Relaxed structures from a DFT study of Rh on Si's site at the 90° Shockley partial in Si (Fd-3m)

They can include metastable forms and reference structures, such as a clean host or a free molecule. Learned potentials proposed many of the starting structures, and made any amorphous part.

The defect in the dipole's cell (RhSi575, net moment 1 μB), relaxed in r2SCAN:
576
Lattice="18.8602 -18.9094 0.0129 21.0645 18.9094 -0.0214 0 0 15.3992" pbc="T T T"
Si 19.63 -16.149 0.011
Si 21.82 -15.346 0.016
Si 15.048 -13.02 0.008
Si 21.735 -12.988 0.013
Si 17.274 -12.215 0.012
Si 23.92 -12.156 0.012
Si 10.545 -9.882 0.014
Si 17.256 -9.847 0.012
Si 23.903 -9.812 0.011
Si 19.485 -9.056 0.012
Si 19.526 -6.694 0.013
Si 26.141 -6.683 0.005
Si 8.26 -5.886 0.009
Si 15.072 -5.902 0.007
Si 21.756 -5.899 0.012
Si 28.353 -5.917 0.025
Si 28.413 -3.568 0.043
Si 15.176 -3.534 0.007
Si 21.873 -3.542 0.013
Si 3.676 -2.757 0.015
Si 17.453 -2.759 0.01
Si 24.11 -2.745 0.006
Si 30.585 -2.725 0.017
Si 17.754 -0.41 0.019
Si 1.069 0.396 0.016
Si 19.996 0.396 0.005
Si 20.264 2.746 0.013
Si 26.99 2.71 0.012
Si 7.335 2.791 0.001
Si 13.744 2.892 0.019
Si 29.303 3.377 0.04
Si 22.512 3.543 0.017
Si 36.18 3.522 -0.009
Si 15.954 3.601 0.011
Si 29.356 5.795 0.018
Si 16.015 5.937 0.009
Si 22.618 5.902 0.01
Si 31.594 6.619 -0.003
Si 18.226 6.707 0.005
Si 24.861 6.679 0.015
Si 24.892 9.045 0.005
Si 11.641 9.064 -0.011
Si 18.248 9.053 0.001
Si 13.847 9.823 0.021
Si 20.455 9.848 -0.003
Si 27.129 9.823 0.013
Si 13.825 12.157 0.045
Si 20.42 12.204 -0.011
Si 27.104 12.201 -0.001
Si 22.629 12.995 -0.009
Si 22.532 15.354 -0.017
Si 3.338 -0.398 0.075
Si 7.626 0.428 0.071
Si 13.353 0.609 0.268
Si 31.23 -0.489 0.784
Si 11.137 0.614 1.258
Si 33.409 -0.596 1.72
Si 11.724 -3.427 1.807
Si 10.576 2.866 1.761
Si 16.299 -16.153 1.924
Si 18.505 -15.351 1.934
Si 18.412 -12.993 1.933
Si 25.022 -12.955 1.923
Si 13.888 -12.263 1.935
Si 20.621 -12.2 1.935
Si 13.891 -9.869 1.929
Si 20.596 -9.843 1.934
Si 27.189 -9.811 1.907
Si 16.132 -9.066 1.939
Si 29.408 -9.087 1.925
Si 9.43 -9.049 1.94
Si 22.805 -9.041 1.936
Si 29.406 -6.764 1.931
Si 16.172 -6.689 1.942
Si 22.84 -6.69 1.937
Si 9.436 -6.642 1.928
Si 18.421 -5.908 1.94
Si 25.055 -5.905 1.931
Si 11.689 -5.828 1.869
Si 25.151 -3.553 1.937
Si 4.833 -3.535 1.943
Si 18.532 -3.544 1.945
Si 33.768 -2.893 1.916
Si 20.786 -2.751 1.938
Si 14.064 -2.704 1.912
Si 21.048 -0.398 1.937
Si 27.603 -0.42 1.938
Si 23.312 0.398 1.907
Si 37.652 0.393 1.859
Si 23.609 2.746 1.941
Si 4.069 2.763 1.93
Si 16.97 2.75 1.94
Si 32.714 3.37 1.925
Si 19.196 3.542 1.941
Si 6.221 3.61 1.904
Si 12.711 3.727 1.924
Si 32.712 5.788 1.92
Si 19.298 5.897 1.931
Si 25.98 5.876 1.938
Si 12.733 6.035 1.93
Si 14.949 6.734 1.934
Si 21.521 6.696 1.933
Si 8.34 6.774 1.862
Si 28.267 9.02 1.935
Si 14.954 9.062 1.937
Si 21.556 9.056 1.925
Si 17.152 9.846 1.922
Si 23.78 9.847 1.927
Si 17.116 12.19 1.912
Si 23.755 12.212 1.919
Si 19.306 12.991 1.912
Si 25.979 13.008 1.922
Si 19.203 15.343 1.895
Si 21.388 16.146 1.901
Si 21.042 18.501 1.894
Si 31.577 -5.94 1.971
Si 31.562 -3.583 2.005
Si 27.365 -2.777 1.967
Si 7.057 -2.706 1.954
Si 14.537 -0.375 2.014
Si 4.47 0.415 1.995
Si 16.759 0.396 1.968
Si 30.364 2.643 2.036
Si 25.893 3.505 1.952
Si 28.247 6.615 1.958
Si 6.785 -0.339 2.105
Si 29.789 0.344 2.39
Si 11.238 -0.343 3.467
Si 34.318 0.359 3.695
Si 9.463 3.684 3.695
Si 26.089 -9.067 3.841
Si 12.777 -9.034 3.846
Si 12.797 -6.633 3.826
Si 10.663 -2.65 3.755
Si 36.599 -0.413 3.782
Si 1.074 0.402 3.823
Si 26.524 0.37 3.84
Si 33.986 2.715 3.823
Si 13.685 2.781 3.831
Si 36.208 3.536 3.828
Si 9.447 6.01 3.764
Si 18.239 9.034 3.843
Si 20.446 9.837 3.848
Si 20.413 12.194 3.837
Si 27.146 12.252 3.843
Si 16.024 12.95 3.849
Si 22.619 12.987 3.84
Si 22.516 15.345 3.828
Si 18.114 16.146 3.825
Si 19.633 -16.147 3.86
Si 21.821 -15.344 3.866
Si 15.063 -13.008 3.855
Si 21.727 -12.992 3.86
Si 17.286 -12.212 3.859
Si 23.921 -12.194 3.857
Si 10.548 -9.873 3.862
Si 17.264 -9.848 3.859
Si 23.889 -9.85 3.857
Si 19.489 -9.059 3.86
Si 19.527 -6.699 3.861
Si 26.096 -6.739 3.854
Si 28.31 -6.034 3.854
Si 15.06 -5.871 3.866
Si 21.752 -5.903 3.862
Si 8.324 -5.805 3.862
Si 28.335 -3.726 3.868
Si 34.827 -3.621 3.864
Si 15.137 -3.494 3.874
Si 21.86 -3.548 3.862
Si 8.311 -3.388 3.853
Si 3.652 -2.765 3.856
Si 24.086 -2.756 3.861
Si 17.434 -2.745 3.874
Si 3.315 -0.406 3.857
Si 17.732 -0.395 3.934
Si 24.306 -0.402 3.859
Si 13.438 0.422 3.908
Si 20.002 0.396 3.896
Si 20.27 2.748 3.868
Si 26.982 2.703 3.9
Si 7.288 2.894 3.856
Si 15.904 3.545 3.86
Si 22.517 3.544 3.865
Si 29.353 5.824 3.918
Si 15.995 5.896 3.855
Si 22.626 5.907 3.857
Si 31.606 6.632 3.853
Si 18.209 6.683 3.853
Si 24.87 6.691 3.858
Si 11.64 6.773 3.851
Si 11.638 9.094 3.854
Si 24.908 9.065 3.85
Si 13.849 9.837 3.851
Si 27.15 9.858 3.852
Si 13.832 12.171 3.861
Si 30.465 -2.85 3.985
Si 29.318 3.427 3.986
Si 7.695 0.602 4.123
Si 29.891 -0.622 4.569
Si 9.902 0.606 5.124
Si 27.701 -0.61 5.594
Si 10.44 2.851 5.628
Si 11.716 -3.434 5.741
Si 33.446 -0.43 5.691
Si 37.715 0.402 5.703
Si 8.351 6.747 5.715
Si 19.225 15.341 5.748
Si 21.108 18.511 5.74
Si 16.296 -16.151 5.781
Si 18.503 -15.355 5.788
Si 18.41 -12.996 5.789
Si 25.016 -12.945 5.797
Si 13.941 -12.204 5.782
Si 20.619 -12.207 5.789
Si 20.588 -9.851 5.789
Si 13.918 -9.829 5.771
Si 27.193 -9.829 5.761
Si 22.796 -9.058 5.783
Si 29.399 -9.066 5.791
Si 9.431 -9.047 5.789
Si 16.154 -9.047 5.783
Si 16.188 -6.679 5.782
Si 22.822 -6.712 5.788
Si 29.401 -6.744 5.797
Si 9.436 -6.645 5.785
Si 31.608 -6.009 5.813
Si 18.434 -5.904 5.787
Si 25.032 -5.942 5.782
Si 11.685 -5.832 5.765
Si 31.592 -3.689 5.837
Si 4.814 -3.55 5.776
Si 25.097 -3.607 5.79
Si 18.546 -3.545 5.789
Si 27.305 -2.896 5.78
Si 33.715 -2.797 5.76
Si 7.024 -2.708 5.769
Si 14.027 -2.697 5.823
Si 20.798 -2.749 5.793
Si 21.082 -0.4 5.814
Si 4.296 0.405 5.817
Si 23.323 0.405 5.809
Si 16.956 2.746 5.791
Si 4.066 2.771 5.781
Si 23.602 2.756 5.797
Si 19.19 3.536 5.789
Si 25.873 3.53 5.801
Si 32.861 3.515 5.783
Si 6.226 3.628 5.8
Si 12.655 3.582 5.756
Si 12.699 5.929 5.762
Si 19.295 5.896 5.781
Si 25.971 5.897 5.79
Si 32.785 5.887 5.774
Si 14.913 6.693 5.771
Si 21.522 6.689 5.782
Si 28.225 6.673 5.809
Si 14.937 9.033 5.769
Si 21.554 9.05 5.774
Si 28.257 9.055 5.786
Si 17.147 9.808 5.768
Si 23.778 9.838 5.775
Si 17.128 12.148 5.757
Si 23.747 12.203 5.766
Si 19.309 12.984 5.76
Si 25.97 12.994 5.767
Si 21.408 16.147 5.757
Si 6.512 -0.374 5.88
Si 16.606 0.403 5.862
Si 30.638 2.69 5.885
Si 14.278 -0.336 5.955
Si 31.273 0.387 6.117
Si 9.808 -0.374 7.31
Si 34.832 -3.644 7.649
Si 10.409 -2.682 7.597
Si 26.803 0.341 7.614
Si 34.526 0.372 7.593
Si 9.459 3.674 7.588
Si 9.437 5.998 7.643
Si 19.628 -16.15 7.719
Si 21.818 -15.349 7.72
Si 15.069 -12.996 7.714
Si 21.732 -12.991 7.716
Si 17.291 -12.202 7.717
Si 23.918 -12.161 7.714
Si 10.551 -9.862 7.716
Si 17.265 -9.836 7.715
Si 23.898 -9.819 7.712
Si 12.788 -9.051 7.698
Si 19.491 -9.05 7.715
Si 26.106 -9.038 7.688
Si 12.82 -6.666 7.677
Si 19.529 -6.689 7.718
Si 26.133 -6.698 7.705
Si 8.26 -5.884 7.709
Si 15.078 -5.895 7.71
Si 21.758 -5.897 7.717
Si 28.346 -5.936 7.722
Si 28.397 -3.594 7.729
Si 8.184 -3.51 7.697
Si 15.18 -3.529 7.711
Si 21.872 -3.538 7.724
Si 3.676 -2.757 7.718
Si 17.459 -2.755 7.717
Si 24.109 -2.746 7.719
Si 17.766 -0.407 7.732
Si 24.481 -0.404 7.683
Si 36.729 -0.412 7.65
Si 1.064 0.395 7.739
Si 20.015 0.395 7.73
Si 20.266 2.747 7.718
Si 27.029 2.704 7.688
Si 34.014 2.707 7.709
Si 7.332 2.791 7.701
Si 13.741 2.893 7.718
Si 22.514 3.542 7.723
Si 29.334 3.451 7.739
Si 36.222 3.548 7.701
Si 15.951 3.605 7.708
Si 29.361 5.842 7.716
Si 16.012 5.941 7.703
Si 22.618 5.901 7.712
Si 31.611 6.648 7.698
Si 11.641 6.741 7.684
Si 18.224 6.707 7.705
Si 24.861 6.68 7.717
Si 24.891 9.047 7.706
Si 11.641 9.065 7.69
Si 18.247 9.053 7.701
Si 13.857 9.798 7.701
Si 20.454 9.849 7.697
Si 27.127 9.829 7.715
Si 13.848 12.121 7.708
Si 20.42 12.204 7.69
Si 27.102 12.205 7.7
Si 16.031 12.93 7.67
Si 22.628 12.997 7.693
Si 22.532 15.356 7.689
Si 18.119 16.133 7.668
Si 30.613 -2.877 7.794
Si 3.334 -0.398 7.785
Si 7.62 0.427 7.769
Si 13.351 0.609 7.967
Si 31.197 -0.639 8.239
Si 11.134 0.614 8.956
Si 33.347 -0.625 9.34
Si 11.723 -3.426 9.508
Si 10.574 2.865 9.46
Si 16.302 -16.155 9.646
Si 18.507 -15.35 9.646
Si 18.413 -12.992 9.641
Si 25.02 -12.958 9.625
Si 13.895 -12.255 9.638
Si 20.623 -12.198 9.639
Si 13.895 -9.863 9.631
Si 20.599 -9.841 9.637
Si 27.186 -9.818 9.61
Si 16.136 -9.062 9.642
Si 29.401 -9.091 9.63
Si 9.431 -9.045 9.644
Si 22.809 -9.037 9.639
Si 29.403 -6.768 9.637
Si 16.176 -6.685 9.646
Si 22.848 -6.685 9.64
Si 9.436 -6.639 9.63
Si 18.426 -5.904 9.645
Si 25.066 -5.898 9.633
Si 11.689 -5.826 9.571
Si 4.832 -3.535 9.647
Si 25.17 -3.545 9.644
Si 33.781 -2.913 9.588
Si 14.063 -2.703 9.613
Si 20.797 -2.746 9.65
Si 23.401 0.388 9.636
Si 37.655 0.391 9.633
Si 23.631 2.743 9.636
Si 4.068 2.761 9.634
Si 16.967 2.757 9.64
Si 32.735 3.39 9.627
Si 19.195 3.545 9.642
Si 25.916 3.493 9.636
Si 6.22 3.608 9.606
Si 12.709 3.728 9.623
Si 32.721 5.803 9.62
Si 19.297 5.9 9.632
Si 25.988 5.869 9.631
Si 12.732 6.035 9.63
Si 14.949 6.732 9.632
Si 21.521 6.697 9.634
Si 8.338 6.768 9.564
Si 28.267 9.026 9.638
Si 14.955 9.058 9.634
Si 21.554 9.057 9.626
Si 17.152 9.844 9.624
Si 23.779 9.847 9.627
Si 17.117 12.186 9.618
Si 23.754 12.212 9.621
Si 19.307 12.988 9.616
Si 25.978 13.008 9.625
Si 19.205 15.339 9.606
Si 21.389 16.144 9.613
Si 21.046 18.5 9.635
Si 31.619 -6.08 9.667
Si 31.64 -3.777 9.665
Si 18.54 -3.54 9.652
Si 27.393 -2.771 9.662
Si 7.056 -2.707 9.656
Si 14.535 -0.374 9.714
Si 21.104 -0.398 9.653
Si 27.68 -0.423 9.665
Si 4.472 0.414 9.701
Si 16.755 0.401 9.67
Si 30.39 2.686 9.72
Si 28.25 6.624 9.663
Si 6.786 -0.34 9.807
Si 29.914 0.364 9.853
Si 11.236 -0.343 11.165
Si 34.107 0.281 11.444
Si 9.464 3.682 11.396
Si 12.773 -9.04 11.548
Si 26.102 -9.047 11.543
Si 12.795 -6.637 11.527
Si 10.661 -2.65 11.455
Si 36.48 -0.433 11.505
Si 1.087 0.404 11.544
Si 33.935 2.663 11.542
Si 13.684 2.782 11.53
Si 36.169 3.506 11.537
Si 9.446 6.006 11.465
Si 18.236 9.036 11.547
Si 24.909 9.06 11.547
Si 20.444 9.837 11.55
Si 20.411 12.193 11.542
Si 27.147 12.249 11.546
Si 22.618 12.985 11.543
Si 22.515 15.341 11.535
Si 18.096 16.143 11.53
Si 19.638 -16.145 11.568
Si 21.825 -15.339 11.57
Si 15.043 -13.033 11.56
Si 21.733 -12.986 11.563
Si 17.271 -12.225 11.564
Si 23.927 -12.184 11.559
Si 10.546 -9.881 11.564
Si 17.259 -9.857 11.562
Si 23.901 -9.836 11.559
Si 19.488 -9.06 11.562
Si 19.535 -6.698 11.564
Si 26.123 -6.71 11.557
Si 28.337 -5.98 11.563
Si 15.057 -5.874 11.567
Si 21.764 -5.895 11.565
Si 8.323 -5.806 11.564
Si 28.386 -3.649 11.583
Si 34.808 -3.616 11.565
Si 15.135 -3.495 11.574
Si 21.886 -3.539 11.569
Si 8.311 -3.39 11.554
Si 30.603 -2.958 11.591
Si 3.651 -2.767 11.561
Si 17.431 -2.743 11.573
Si 24.122 -2.739 11.571
Si 3.323 -0.407 11.568
Si 17.735 -0.394 11.629
Si 24.445 -0.397 11.595
Si 13.434 0.424 11.605
Si 20.01 0.396 11.587
Si 26.725 0.36 11.65
Si 20.277 2.748 11.563
Si 27.004 2.711 11.59
Si 7.29 2.892 11.557
Si 22.527 3.541 11.558
Si 15.902 3.551 11.561
Si 29.357 5.803 11.613
Si 15.992 5.903 11.559
Si 22.629 5.905 11.553
Si 31.598 6.621 11.555
Si 18.207 6.686 11.555
Si 24.875 6.685 11.552
Si 11.639 6.77 11.552
Si 11.637 9.09 11.557
Si 13.858 9.803 11.568
Si 27.151 9.856 11.556
Si 13.846 12.123 11.589
Si 16.017 12.952 11.552
Si 29.321 3.398 11.706
Si 7.701 0.602 11.823
Si 30.531 -0.642 11.877
Si 9.905 0.606 12.825
Si 10.442 2.85 13.329
Si 11.714 -3.437 13.44
Si 32.988 -0.485 13.416
Si 37.665 0.387 13.388
Si 8.352 6.747 13.415
Si 21.079 18.507 13.435
Si 16.279 -16.163 13.479
Si 18.491 -15.359 13.488
Si 18.407 -12.998 13.488
Si 25.019 -12.944 13.497
Si 13.89 -12.262 13.482
Si 20.619 -12.201 13.488
Si 13.893 -9.87 13.47
Si 20.598 -9.841 13.488
Si 27.192 -9.829 13.461
Si 9.428 -9.054 13.489
Si 16.134 -9.07 13.482
Si 29.394 -9.068 13.491
Si 22.81 -9.037 13.483
Si 9.435 -6.651 13.485
Si 16.178 -6.696 13.48
Si 22.853 -6.682 13.488
Si 29.392 -6.747 13.502
Si 31.598 -6.035 13.526
Si 18.426 -5.913 13.484
Si 25.072 -5.887 13.482
Si 11.682 -5.836 13.464
Si 31.596 -3.722 13.55
Si 4.817 -3.552 13.476
Si 18.543 -3.551 13.484
Si 25.191 -3.534 13.488
Si 20.797 -2.751 13.487
Si 33.684 -2.777 13.458
Si 7.026 -2.709 13.469
Si 14.023 -2.698 13.521
Si 27.418 -2.744 13.504
Si 21.089 -0.402 13.498
Si 28.032 -0.437 13.487
Si 4.311 0.407 13.518
Si 23.334 0.402 13.489
Si 16.957 2.747 13.488
Si 4.072 2.772 13.481
Si 23.606 2.754 13.492
Si 32.719 3.377 13.484
Si 19.191 3.537 13.483
Si 25.877 3.529 13.495
Si 6.23 3.63 13.5
Si 12.656 3.582 13.457
Si 32.721 5.791 13.472
Si 12.701 5.928 13.463
Si 19.296 5.896 13.479
Si 25.97 5.893 13.487
Si 28.23 6.65 13.509
Si 14.914 6.692 13.484
Si 21.523 6.688 13.478
Si 14.936 9.032 13.494
Si 21.554 9.048 13.473
Si 28.259 9.039 13.487
Si 17.143 9.813 13.473
Si 23.78 9.834 13.473
Si 17.118 12.155 13.464
Si 23.749 12.199 13.465
Si 19.302 12.985 13.464
Si 25.971 12.992 13.468
Si 19.208 15.341 13.453
Si 21.395 16.145 13.458
Si 6.522 -0.375 13.581
Si 16.598 0.404 13.553
Si 30.489 2.39 13.592
Si 14.272 -0.336 13.651
Rh 30.47 0.032 14.01
Si 9.813 -0.374 15.012
Si 34.357 0.33 15.208
Si 10.41 -2.683 15.297
Si 36.619 -0.42 15.301
Si 26.729 0.362 15.333
Si 9.461 3.675 15.288
Si 9.438 5.999 15.342
Si 12.779 -9.065 15.396
Si 26.11 -9.027 15.386
Si 12.815 -6.676 15.374
Si 34.795 -3.627 15.356
Si 8.186 -3.511 15.396
Si 24.433 -0.403 15.386
Si 33.959 2.673 15.387
Si 11.643 6.741 15.382
Si 16.014 12.945 15.374
Si 18.09 16.136 15.366
